Relaxed structures from a DFT study of the (43-74) twin boundary in hcp Ru

They can include metastable forms and reference structures, such as a clean host or a free molecule. Learned potentials proposed many of the starting structures, and made any amorphous part.

One form of the boundary (Ru128), relaxed in r2SCAN:
128
Lattice="5.0477 0 0 -2.1953 14.7678 0 0 0 23.5604" pbc="T T T"
Ru 0.331 9.7 0.088
Ru -0.002 5.068 0.179
Ru 2.158 0.932 0.417
Ru 2.135 11.58 0.577
Ru 2.524 5.549 0.77
Ru 4.689 1.429 1.063
Ru -0.748 7.439 1.082
Ru -0.385 12.075 1.199
Ru 1.445 3.295 1.639
Ru 1.755 7.927 1.589
Ru 1.406 13.94 1.781
Ru -1.455 9.818 2.005
Ru 3.982 3.799 2.265
Ru -1.105 14.457 2.444
Ru 1.079 10.293 2.603
Ru 0.738 5.668 2.738
Ru 2.906 1.554 3.017
Ru 2.876 12.195 3.109
Ru 3.282 6.115 3.318
Ru -0.032 8.053 3.511
Ru 0.39 2.01 3.684
Ru 0.362 12.631 3.768
Ru 2.471 8.507 3.94
Ru 2.158 3.902 4.254
Ru 2.127 14.538 4.38
Ru -0.731 10.383 4.484
Ru -0.325 4.453 4.916
Ru 1.865 0.196 4.98
Ru 1.839 10.861 5.023
Ru 1.552 6.312 5.352
Ru 3.585 2.176 5.633
Ru -1.523 12.815 5.689
Ru 0.729 8.679 5.826
Ru 3.253 8.679 6.222
Ru 1.061 2.176 6.415
Ru 1.001 12.815 6.359
Ru 4.076 6.312 6.696
Ru -0.685 10.861 7.025
Ru 4.389 0.196 7.068
Ru 2.199 4.453 7.132
Ru 1.793 10.383 7.564
Ru -0.397 14.538 7.668
Ru -0.366 3.902 7.794
Ru -0.053 8.507 8.108
Ru 2.886 12.631 8.279
Ru 2.913 2.01 8.364
Ru 2.492 8.053 8.536
Ru 0.758 6.115 8.73
Ru 0.353 12.195 8.938
Ru 0.382 1.554 9.031
Ru 3.262 5.668 9.31
Ru -1.445 10.293 9.445
Ru 1.419 14.457 9.604
Ru 1.458 3.799 9.783
Ru 1.069 9.818 10.043
Ru -1.118 13.94 10.267
Ru 3.969 3.295 10.409
Ru -0.769 7.927 10.458
Ru 2.139 12.075 10.849
Ru 2.165 1.429 10.985
Ru 1.776 7.439 10.966
Ru 0 5.549 11.278
Ru -0.389 11.58 11.471
Ru 4.682 0.932 11.631
Ru 2.522 5.068 11.868
Ru 2.855 9.7 11.96
Ru 0.694 13.836 12.197
Ru 0.717 3.188 12.357
Ru 0.329 9.219 12.55
Ru -1.836 13.338 12.843
Ru 3.601 7.328 12.862
Ru 3.237 2.693 12.979
Ru 1.098 6.841 13.37
Ru 1.408 11.473 13.419
Ru 1.447 0.827 13.561
Ru 4.308 4.95 13.786
Ru -1.13 10.969 14.045
Ru 3.957 0.311 14.224
Ru 1.773 4.475 14.383
Ru 2.115 9.1 14.518
Ru -0.053 13.214 14.797
Ru -0.024 2.573 14.89
Ru -0.429 8.653 15.098
Ru 2.884 6.715 15.292
Ru 2.491 2.137 15.549
Ru 2.463 12.758 15.464
Ru 0.382 6.261 15.72
Ru 0.695 10.866 16.035
Ru 0.726 0.23 16.16
Ru 3.584 4.385 16.264
Ru 3.177 10.315 16.696
Ru 1.013 3.907 16.804
Ru 0.987 14.572 16.76
Ru 1.3 8.456 17.132
Ru -0.732 12.592 17.413
Ru 4.375 1.953 17.469
Ru 2.123 6.088 17.606
Ru -0.401 6.088 18.002
Ru 1.851 1.953 18.139
Ru 1.792 12.592 18.195
Ru -1.224 8.456 18.476
Ru 3.537 3.907 18.805
Ru -1.537 14.572 18.848
Ru 0.654 10.315 18.912
Ru 1.06 4.385 19.344
Ru 3.25 0.23 19.448
Ru 3.219 10.866 19.574
Ru 2.906 6.261 19.888
Ru -0.033 2.137 20.06
Ru -0.061 12.758 20.144
Ru 0.36 6.715 20.317
Ru 2.095 8.653 20.51
Ru 2.5 2.573 20.719
Ru 2.471 13.214 20.811
Ru -0.409 9.1 21.09
Ru 4.297 4.475 21.225
Ru 1.433 0.311 21.384
Ru 1.394 10.969 21.563
Ru 1.784 4.95 21.823
Ru 3.97 0.827 22.047
Ru 3.622 6.841 22.239
Ru -1.116 11.473 22.189
Ru 0.713 2.693 22.629
Ru 1.077 7.328 22.746
Ru 0.688 13.338 22.765
Ru 2.852 9.219 23.058
Ru 3.241 3.188 23.251
Ru -1.83 13.836 23.411

One form of the boundary (Ru126), relaxed in r2SCAN:
126
Lattice="5.0477 0 0 -2.1953 14.7678 0 0 0 23.2446" pbc="T T T"
Ru -0.168 4.919 0.144
Ru 0.149 9.527 0.098
Ru 1.964 0.777 0.421
Ru 1.955 11.395 0.589
Ru 2.349 5.403 0.737
Ru 4.5 1.278 1.047
Ru -0.934 7.291 1.066
Ru -0.56 11.897 1.195
Ru 1.266 3.154 1.602
Ru 1.574 7.75 1.652
Ru 1.217 13.777 1.748
Ru 3.386 9.631 2.002
Ru 3.8 3.637 2.21
Ru -1.302 14.278 2.408
Ru 0.848 10.084 2.611
Ru 0.542 5.511 2.716
Ru 2.711 1.374 2.993
Ru 2.678 11.994 3.105
Ru 3.083 5.99 3.219
Ru 0.212 1.866 3.616
Ru -0.232 7.852 3.703
Ru 0.178 12.491 3.732
Ru 2.241 8.363 4.066
Ru 1.989 3.754 4.151
Ru 1.956 14.379 4.325
Ru -0.975 10.28 4.43
Ru -0.508 4.272 4.864
Ru 1.638 0.012 4.99
Ru 1.541 10.709 5.018
Ru 1.424 6.111 5.276
Ru 3.459 1.973 5.498
Ru -1.633 12.465 5.639
Ru 0.984 2.298 6.207
Ru 3.496 8.536 6.175
Ru 0.927 12.927 6.222
Ru 0.952 8.469 6.314
Ru -0.879 6.27 6.479
Ru 4.554 0.245 6.967
Ru 2.389 4.427 6.999
Ru -0.308 10.66 6.955
Ru 2.164 10.539 7.432
Ru -0.206 14.672 7.618
Ru -0.186 4.011 7.715
Ru 3.07 2.135 8.227
Ru 3.06 12.825 8.186
Ru 2.512 8.266 8.423
Ru 0.884 6.315 8.501
Ru 0.512 12.328 8.773
Ru 0.534 1.708 8.909
Ru 3.441 5.862 9.129
Ru -1.24 10.445 9.343
Ru 1.631 14.569 9.493
Ru 1.625 3.997 9.613
Ru 1.253 9.953 9.803
Ru -0.909 14.095 10.14
Ru -0.549 8.078 10.186
Ru 4.133 3.474 10.255
Ru 2.332 12.204 10.654
Ru 2.342 1.605 10.829
Ru 1.975 7.589 10.787
Ru 0.179 5.725 11.111
Ru -0.201 11.737 11.318
Ru 4.864 1.108 11.475
Ru 2.703 5.24 11.72
Ru 3.021 9.848 11.767
Ru 0.888 13.991 12.043
Ru 0.897 3.372 12.211
Ru 0.503 9.365 12.359
Ru 3.787 7.477 12.689
Ru -1.647 13.489 12.669
Ru 3.413 2.871 12.818
Ru 1.587 11.614 13.224
Ru 1.278 7.018 13.274
Ru 1.636 0.991 13.37
Ru -0.533 5.137 13.624
Ru -0.948 11.131 13.832
Ru 4.155 0.49 14.031
Ru 2.004 4.684 14.234
Ru 2.31 9.257 14.338
Ru 0.142 13.394 14.615
Ru 0.175 2.774 14.727
Ru -0.23 8.778 14.841
Ru 2.641 12.902 15.238
Ru 3.085 6.915 15.326
Ru 2.675 2.276 15.355
Ru 0.611 6.405 15.689
Ru 0.863 11.014 15.773
Ru 0.897 0.389 15.947
Ru 3.827 4.488 16.052
Ru 3.361 10.496 16.486
Ru 1.311 4.059 16.641
Ru 1.215 14.756 16.613
Ru 1.429 8.657 16.899
Ru -0.606 12.795 17.12
Ru 4.485 2.303 17.262
Ru 1.926 1.84 17.845
Ru -0.644 6.232 17.797
Ru 1.868 12.47 17.83
Ru 1.9 6.299 17.937
Ru 3.732 8.497 18.102
Ru 3.161 4.108 18.577
Ru 0.464 10.341 18.622
Ru -1.702 14.523 18.589
Ru 0.689 4.228 19.054
Ru 3.059 0.096 19.241
Ru 3.039 10.757 19.337
Ru -0.207 1.942 19.808
Ru -0.217 12.633 19.849
Ru 0.34 6.502 20.045
Ru 1.969 8.453 20.123
Ru 2.34 2.44 20.395
Ru 2.318 13.059 20.531
Ru -0.589 8.905 20.751
Ru 4.092 4.323 20.966
Ru 1.221 0.198 21.116
Ru 1.227 10.771 21.235
Ru 1.599 4.814 21.426
Ru 3.762 0.673 21.762
Ru 3.402 6.69 21.808
Ru -1.28 11.293 21.877
Ru 0.521 2.564 22.277
Ru 0.878 7.179 22.41
Ru 0.51 13.163 22.451
Ru 2.673 9.043 22.734
Ru 3.053 3.03 22.94
Ru -2.011 13.66 23.098

One form of the boundary (Ru140), relaxed in r2SCAN:
140
Lattice="5.0477 0 0 -2.1953 14.7678 0 0 0 25.7562" pbc="T T T"
Ru 2.499 1.225 0.263
Ru 0.703 10.016 0.348
Ru 2.869 5.862 0.506
Ru -0.045 1.694 0.815
Ru 2.514 11.879 0.892
Ru -0.383 7.744 1.085
Ru 1.797 3.586 1.267
Ru 0.002 12.375 1.503
Ru 2.155 8.259 1.738
Ru 4.329 4.072 1.88
Ru 1.803 14.234 1.96
Ru -1.076 10.136 2.296
Ru 1.078 5.986 2.401
Ru -0.706 14.688 2.512
Ru 3.216 1.839 2.736
Ru 1.452 10.592 2.955
Ru 3.613 6.417 3.054
Ru 0.67 2.282 3.195
Ru -1.823 12.484 3.49
Ru 2.51 4.147 3.75
Ru 0.339 8.339 3.651
Ru 0.742 13.04 4.158
Ru 0.038 4.632 4.298
Ru 2.928 8.768 4.258
Ru 4.865 0.099 4.593
Ru -0.406 10.772 4.902
Ru 1.73 6.605 4.956
Ru 3.956 2.435 5.079
Ru 1.433 2.43 5.498
Ru -0.794 6.608 5.62
Ru 2.118 10.773 5.676
Ru 2.341 0.098 5.984
Ru 2.565 4.631 6.279
Ru 0.406 8.769 6.32
Ru -1.779 13.038 6.421
Ru -0.01 4.146 6.828
Ru 2.864 8.339 6.928
Ru 0.703 12.484 7.09
Ru 3.196 2.282 7.383
Ru 1.09 6.417 7.523
Ru -1.07 10.592 7.623
Ru 0.694 1.84 7.844
Ru 1.819 14.689 8.066
Ru 3.603 5.986 8.176
Ru 1.449 10.137 8.283
Ru -0.72 14.234 8.619
Ru 1.808 4.072 8.699
Ru -0.367 8.259 8.84
Ru 2.528 12.375 9.075
Ru 4.323 3.587 9.311
Ru 2.143 7.744 9.492
Ru -0.008 11.879 9.686
Ru 2.481 1.694 9.763
Ru 0.346 5.863 10.072
Ru 3.229 10.016 10.231
Ru -0.022 1.226 10.316
Ru 1.066 14.122 10.618
Ru 2.866 5.363 10.7
Ru 0.701 9.515 10.86
Ru 1.07 3.472 11.211
Ru -1.446 13.644 11.198
Ru -1.094 7.63 11.405
Ru 1.788 11.782 11.651
Ru 3.59 2.987 11.806
Ru 1.425 7.138 12.051
Ru -0.74 11.297 12.245
Ru 1.777 1.124 12.259
Ru -0.37 5.253 12.596
Ru 4.312 0.646 12.839
Ru 2.512 9.405 12.756
Ru 0.353 13.542 13.141
Ru 2.149 4.752 13.226
Ru -0.016 8.906 13.384
Ru 2.898 13.074 13.694
Ru 0.338 2.889 13.77
Ru 3.236 7.024 13.963
Ru 1.056 11.181 14.145
Ru 2.851 2.393 14.381
Ru 0.698 6.509 14.616
Ru 1.05 0.534 14.838
Ru -1.477 10.696 14.758
Ru 3.929 4.632 15.174
Ru 1.775 8.782 15.279
Ru 3.559 0.08 15.39
Ru -0.364 12.929 15.614
Ru 1.4 4.176 15.833
Ru -0.761 8.351 15.932
Ru 2.182 12.486 16.073
Ru 4.676 2.284 16.368
Ru 2.514 6.429 16.529
Ru 0.342 10.621 16.628
Ru 2.111 1.728 17.036
Ru -0.076 6 17.136
Ru 2.815 10.135 17.176
Ru -2.012 14.669 17.471
Ru 3.258 3.996 17.78
Ru 1.122 8.163 17.834
Ru -1.104 12.333 17.957
Ru 1.42 12.338 18.376
Ru 3.647 8.16 18.499
Ru 0.734 3.995 18.554
Ru 0.512 14.67 18.862
Ru 2.447 5.999 19.198
Ru 0.288 10.137 19.157
Ru 4.632 1.73 19.299
Ru 2.862 10.622 19.706
Ru -0.011 6.428 19.806
Ru 2.149 2.284 19.968
Ru -0.343 12.486 20.261
Ru 1.762 8.351 20.401
Ru 3.923 4.176 20.501
Ru 2.159 12.928 20.722
Ru 1.033 0.079 20.944
Ru -0.751 8.781 21.054
Ru 1.403 4.631 21.161
Ru 3.572 0.533 21.497
Ru 1.044 10.696 21.577
Ru 3.219 6.509 21.718
Ru 0.325 2.393 21.953
Ru -1.471 11.181 22.189
Ru 0.71 7.024 22.37
Ru 2.86 2.888 22.564
Ru 0.372 13.073 22.641
Ru 2.506 8.905 22.95
Ru -0.376 4.752 23.109
Ru 2.875 13.542 23.194
Ru 1.786 0.646 23.496
Ru -0.013 9.405 23.578
Ru 2.152 5.253 23.738
Ru 4.299 1.124 24.076
Ru 1.782 11.296 24.089
Ru 3.947 7.138 24.283
Ru 1.064 2.986 24.529
Ru -0.738 11.781 24.684
Ru 1.428 7.63 24.929
Ru 3.592 3.471 25.123
Ru 1.075 13.644 25.137
Ru 3.223 9.515 25.474
Ru 0.34 5.363 25.634
Ru -1.46 14.122 25.717

One form of the boundary (Ru136), relaxed in r2SCAN:
136
Lattice="5.0477 0 0 -2.1953 14.7678 0 0 0 25.1208" pbc="T T T"
Ru 1.863 7.461 0.073
Ru 4.026 3.263 0.362
Ru 2.225 12.131 0.406
Ru -0.663 7.96 0.699
Ru 1.485 3.745 0.944
Ru -1.022 13.962 0.945
Ru 1.137 9.855 1.243
Ru 3.331 5.656 1.424
Ru 1.515 14.449 1.53
Ru -1.363 10.36 1.862
Ru 0.447 1.533 1.972
Ru 0.822 6.142 2.041
Ru 0.423 12.249 2.367
Ru 2.985 1.995 2.535
Ru 2.588 8.094 2.579
Ru -0.315 3.895 2.84
Ru 2.935 12.703 3.073
Ru 0.058 8.503 3.222
Ru 2.201 4.347 3.326
Ru -0.307 14.568 3.51
Ru 1.871 10.429 3.731
Ru 4.074 6.163 3.885
Ru 4.46 0.394 4.197
Ru -0.567 10.911 4.397
Ru 1.599 6.686 4.467
Ru 1.38 2.158 4.66
Ru 0.996 13.069 5.148
Ru 0.375 4.384 5.219
Ru 3.149 8.836 5.157
Ru 2.874 4.513 5.648
Ru 0.617 8.638 5.774
Ru -1.53 12.813 5.855
Ru 3.856 2.135 6.086
Ru 3.878 6.743 6.379
Ru 1.736 10.861 6.417
Ru 1.768 0.354 6.561
Ru 1.317 6.218 6.937
Ru -0.831 10.445 7.044
Ru 2.05 14.557 7.299
Ru -0.467 4.336 7.505
Ru 2.455 8.505 7.647
Ru 0.286 12.695 7.788
Ru 2.064 3.859 7.944
Ru 0.293 1.986 8.305
Ru -0.083 8.052 8.285
Ru 2.803 12.214 8.427
Ru 2.803 1.509 8.827
Ru 3.161 6.12 8.791
Ru 0.974 10.354 8.971
Ru -1.169 14.428 9.301
Ru 0.635 5.632 9.42
Ru 3.495 9.835 9.613
Ru 3.839 3.715 9.873
Ru 1.351 13.939 9.89
Ru 1.705 7.926 10.163
Ru -0.463 12.106 10.426
Ru 1.339 3.254 10.47
Ru 4.611 1.394 10.826
Ru -0.823 7.436 10.774
Ru 2.057 11.616 11.016
Ru 2.441 5.511 11.283
Ru 2.091 0.901 11.442
Ru 0.261 9.723 11.499
Ru -0.092 5.019 11.887
Ru -1.921 13.851 11.931
Ru 2.778 9.239 12.109
Ru 3.153 3.135 12.383
Ru 0.611 13.359 12.546
Ru 0.989 7.307 12.634
Ru -1.173 11.505 12.922
Ru 0.628 2.637 12.966
Ru 3.516 6.807 13.26
Ru 3.874 0.806 13.505
Ru 1.368 11.023 13.504
Ru 1.716 4.913 13.803
Ru -0.478 9.112 13.984
Ru 1.337 0.319 14.09
Ru 4.215 4.408 14.422
Ru 2.405 13.235 14.533
Ru 2.031 8.626 14.601
Ru 2.43 2.519 14.927
Ru 0.265 6.674 15.139
Ru -0.132 12.773 15.096
Ru 3.168 10.872 15.4
Ru -0.082 2.065 15.633
Ru 2.795 6.265 15.783
Ru 0.652 10.42 15.886
Ru 3.16 0.2 16.07
Ru 0.982 4.339 16.291
Ru -1.222 8.604 16.445
Ru -1.607 14.374 16.757
Ru 3.42 3.857 16.958
Ru 1.253 8.082 17.027
Ru 1.472 12.609 17.221
Ru 1.856 1.699 17.708
Ru -0.296 5.932 17.717
Ru 2.478 10.383 17.779
Ru -0.022 10.255 18.208
Ru 2.235 6.13 18.334
Ru 4.382 1.954 18.415
Ru -1.003 12.633 18.647
Ru -1.025 8.025 18.939
Ru 1.117 3.907 18.977
Ru 1.084 14.414 19.121
Ru 1.535 8.55 19.498
Ru 3.684 4.323 19.604
Ru 0.802 0.211 19.859
Ru 3.319 10.431 20.066
Ru 0.397 6.263 20.207
Ru 2.566 2.073 20.349
Ru 0.788 10.908 20.505
Ru 2.935 6.716 20.846
Ru 2.56 12.782 20.865
Ru 0.049 2.554 20.987
Ru -0.308 8.648 21.351
Ru 0.05 13.259 21.388
Ru 1.878 4.414 21.531
Ru 4.022 0.339 21.861
Ru 2.218 9.136 21.981
Ru -0.643 4.933 22.173
Ru 1.502 0.829 22.45
Ru -0.987 11.053 22.434
Ru 1.148 6.841 22.723
Ru 3.316 2.661 22.987
Ru 1.513 11.514 23.03
Ru 3.676 7.332 23.334
Ru -1.758 13.374 23.387
Ru 0.795 3.152 23.576
Ru 0.412 9.257 23.843
Ru 0.762 13.867 24.003
Ru 2.592 5.045 24.06
Ru 2.945 9.749 24.447
Ru 4.774 0.917 24.492
Ru 0.074 5.529 24.669
Ru -0.301 11.633 24.943
Ru 2.242 1.408 25.107

The cleaved cell (Ru128, net moment 1.3 μB), relaxed in r2SCAN:
128
Lattice="5.0477 0 0 -2.1953 14.7678 0 0 0 36.5604" pbc="T T F"
Ru 0.66 9.156 6.655
Ru -1.52 13.219 7.04
Ru 3.204 8.69 7.189
Ru 3.553 2.56 7.337
Ru 1.031 12.755 7.563
Ru 1.419 6.865 7.659
Ru 1.06 2.103 7.878
Ru -0.761 10.937 7.987
Ru 3.895 6.311 8.179
Ru 4.314 0.267 8.3
Ru 1.744 10.427 8.542
Ru 2.152 4.419 8.599
Ru -0.428 14.524 8.877
Ru 0.008 8.528 9.042
Ru -0.398 3.898 9.15
Ru 2.839 12.641 9.437
Ru 2.511 8.04 9.599
Ru 2.868 1.992 9.736
Ru 0.312 12.16 10.034
Ru 0.674 6.148 10.055
Ru 0.337 1.498 10.332
Ru -1.492 10.305 10.53
Ru 3.205 5.664 10.648
Ru 1.375 14.41 10.857
Ru 1.4 3.784 11.117
Ru 1.037 9.809 11.113
Ru -1.145 13.909 11.474
Ru -0.765 7.943 11.568
Ru 3.932 3.286 11.736
Ru 2.103 12.046 11.995
Ru 1.765 7.451 12.128
Ru 2.131 1.39 12.27
Ru -0.042 5.555 12.562
Ru -0.42 11.548 12.599
Ru 4.656 0.892 12.887
Ru 2.478 5.065 13.145
Ru 2.826 9.698 13.065
Ru 0.661 13.8 13.41
Ru 0.684 3.163 13.637
Ru 0.307 9.207 13.676
Ru 3.569 7.344 14.037
Ru -1.867 13.296 14.035
Ru 3.207 2.665 14.258
Ru 1.063 6.859 14.586
Ru 1.374 11.446 14.59
Ru 1.41 0.791 14.822
Ru 4.268 4.946 15.033
Ru -1.164 10.944 15.196
Ru 3.917 0.28 15.459
Ru 1.733 4.465 15.637
Ru 2.092 9.089 15.674
Ru -0.078 13.166 15.993
Ru -0.05 2.541 16.158
Ru -0.449 8.633 16.235
Ru 2.86 6.709 16.485
Ru 2.448 12.715 16.669
Ru 2.476 2.119 16.809
Ru 0.351 6.259 16.945
Ru 0.662 10.84 17.185
Ru 0.697 0.189 17.366
Ru 3.53 4.417 17.498
Ru 3.143 10.282 17.871
Ru 0.954 14.51 17.978
Ru 0.957 3.919 18.057
Ru 1.246 8.46 18.299
Ru 4.396 1.847 18.736
Ru -0.715 12.49 18.665
Ru 2.129 6.168 18.841
Ru -0.378 6.061 19.246
Ru 1.868 1.966 19.379
Ru 1.813 12.574 19.436
Ru 3.774 8.439 19.71
Ru 3.616 3.869 20.015
Ru 0.703 10.264 20.134
Ru -1.491 14.546 20.054
Ru 1.135 4.37 20.558
Ru 3.288 0.193 20.66
Ru 3.266 10.834 20.823
Ru 2.946 6.249 21.118
Ru 0.009 2.112 21.268
Ru -0.019 12.712 21.378
Ru 0.406 6.722 21.547
Ru 2.156 8.632 21.817
Ru 2.545 2.553 21.919
Ru 2.511 13.181 22.028
Ru 4.357 4.471 22.428
Ru -0.353 9.092 22.355
Ru 1.482 0.274 22.598
Ru 1.442 10.949 22.841
Ru 1.835 4.95 23.045
Ru 4.015 0.793 23.251
Ru 3.674 6.862 23.472
Ru -1.072 11.448 23.459
Ru 0.757 2.668 23.814
Ru 1.129 7.332 24.024
Ru 0.732 13.298 24.001
Ru 2.903 9.213 24.349
Ru 3.284 3.161 24.411
Ru -1.791 13.791 24.618
Ru 0.041 5.077 24.928
Ru 0.371 9.698 24.943
Ru 2.201 0.9 25.168
Ru 2.178 11.548 25.431
Ru 2.56 5.566 25.516
Ru 4.724 1.395 25.801
Ru -0.679 7.445 25.945
Ru -0.348 12.05 26.035
Ru 1.491 3.268 26.328
Ru 1.834 7.931 26.501
Ru 1.46 13.901 26.563
Ru 4.02 3.755 26.921
Ru -1.391 9.802 26.949
Ru -1.062 14.386 27.171
Ru 0.76 5.685 27.471
Ru 1.153 10.288 27.507
Ru 2.915 1.508 27.772
Ru 3.306 6.192 28.019
Ru 2.888 12.172 28.024
Ru 0.417 2.026 28.348
Ru 0.004 8.092 28.396
Ru 0.384 12.678 28.595
Ru 2.209 3.877 28.77
Ru 2.57 8.636 28.903
Ru 2.18 14.485 29.041
Ru -0.329 4.356 29.298
Ru -0.696 10.449 29.376
Ru 1.819 0.17 29.581
Ru 1.799 10.9 29.905

The cleaved cell (Ru128, net moment 3.8 μB), relaxed in r2SCAN:
128
Lattice="5.0477 0 0 -2.1953 14.7678 0 0 0 36.5604" pbc="T T F"
Ru 1.117 2.046 6.559
Ru -0.732 10.889 6.751
Ru 4.356 0.168 7.052
Ru 2.21 4.343 7.332
Ru 1.821 10.443 7.284
Ru -0.344 14.492 7.591
Ru 0.046 8.623 7.754
Ru -0.276 3.827 7.864
Ru 2.912 12.688 8.06
Ru 2.929 1.98 8.311
Ru 2.53 8.092 8.262
Ru 0.776 6.165 8.615
Ru 0.361 12.16 8.63
Ru 0.387 1.506 8.922
Ru 3.284 5.712 9.236
Ru -1.376 10.283 9.154
Ru 1.447 14.386 9.484
Ru 1.493 3.783 9.734
Ru 1.129 9.795 9.708
Ru -1.079 13.896 10.106
Ru -0.696 7.937 10.163
Ru 4.01 3.275 10.348
Ru 2.173 12.045 10.622
Ru 1.839 7.448 10.713
Ru 2.198 1.394 10.867
Ru 0.041 5.572 11.147
Ru -0.347 11.55 11.222
Ru 4.717 0.893 11.512
Ru 2.561 5.079 11.733
Ru 2.891 9.698 11.715
Ru 0.727 13.792 12.036
Ru 0.761 3.163 12.25
Ru 0.377 9.215 12.314
Ru 3.65 7.337 12.64
Ru -1.795 13.299 12.659
Ru 3.277 2.67 12.85
Ru 1.145 6.867 13.191
Ru 1.445 11.449 13.2
Ru 1.484 0.794 13.42
Ru -0.693 4.955 13.619
Ru -1.088 10.95 13.823
Ru 3.997 0.274 14.066
Ru 1.828 4.474 14.237
Ru 2.168 9.095 14.307
Ru -0.019 13.181 14.631
Ru 0.017 2.554 14.747
Ru -0.373 8.636 14.846
Ru 2.927 6.722 15.111
Ru 2.5 12.715 15.285
Ru 2.53 2.117 15.398
Ru 0.42 6.253 15.544
Ru 0.737 10.839 15.842
Ru 0.755 0.197 16
Ru 3.652 4.378 16.104
Ru 3.221 10.264 16.524
Ru 1.084 3.876 16.647
Ru 1.023 14.549 16.603
Ru 1.243 8.442 16.949
Ru -0.716 12.572 17.233
Ru 4.39 1.96 17.29
Ru 2.146 6.072 17.417
Ru -0.395 6.169 17.823
Ru 1.869 1.866 17.936
Ru 1.802 12.516 18.011
Ru 3.769 8.466 18.365
Ru 3.489 3.923 18.608
Ru -1.564 14.522 18.685
Ru 0.626 10.289 18.784
Ru 1.014 4.422 19.164
Ru 3.225 0.197 19.293
Ru 3.192 10.851 19.472
Ru 2.878 6.268 19.717
Ru -0.047 2.127 19.858
Ru -0.075 12.725 19.994
Ru 0.337 6.72 20.173
Ru 2.077 8.642 20.426
Ru 2.475 2.556 20.512
Ru 2.447 13.177 20.666
Ru 4.263 4.477 21.024
Ru -0.427 9.104 20.982
Ru 1.398 0.29 21.206
Ru 1.364 10.956 21.465
Ru 1.748 4.953 21.633
Ru 3.939 0.803 21.845
Ru 3.591 6.869 22.074
Ru -1.148 11.458 22.074
Ru 0.68 2.675 22.414
Ru 1.05 7.348 22.624
Ru 0.661 13.31 22.628
Ru 3.204 3.175 23.029
Ru 2.834 9.22 22.976
Ru -1.86 13.808 23.247
Ru -0.049 5.072 23.515
Ru 0.302 9.707 23.592
Ru 2.138 0.902 23.772
Ru 2.484 5.571 24.096
Ru 2.105 11.557 24.061
Ru 4.663 1.409 24.421
Ru -0.754 7.461 24.535
Ru -0.419 12.053 24.662
Ru 1.395 3.298 24.945
Ru 1.759 7.957 25.088
Ru 1.385 13.919 25.178
Ru 3.563 9.82 25.543
Ru 3.926 3.799 25.563
Ru -1.142 14.412 25.798
Ru 0.691 5.684 25.996
Ru 1.035 10.309 26.128
Ru 2.851 1.511 26.326
Ru 3.214 6.138 26.622
Ru 2.828 12.168 26.626
Ru 0.327 2 26.976
Ru -0.013 8.046 27.058
Ru 0.311 12.668 27.232
Ru 2.13 3.884 27.5
Ru 2.534 8.533 27.606
Ru 2.135 14.52 27.775
Ru -0.374 4.447 28.027
Ru -0.781 10.433 28.107
Ru 1.8 0.208 28.301
Ru 1.363 6.321 28.472
Ru 3.527 2.111 28.718
Ru 1.755 10.939 28.667
Ru 3.943 6.88 29.004
Ru -1.473 12.74 29.111
Ru 0.684 8.698 29.467
Ru 1.015 13.217 29.617
Ru 3.182 9.17 30.002
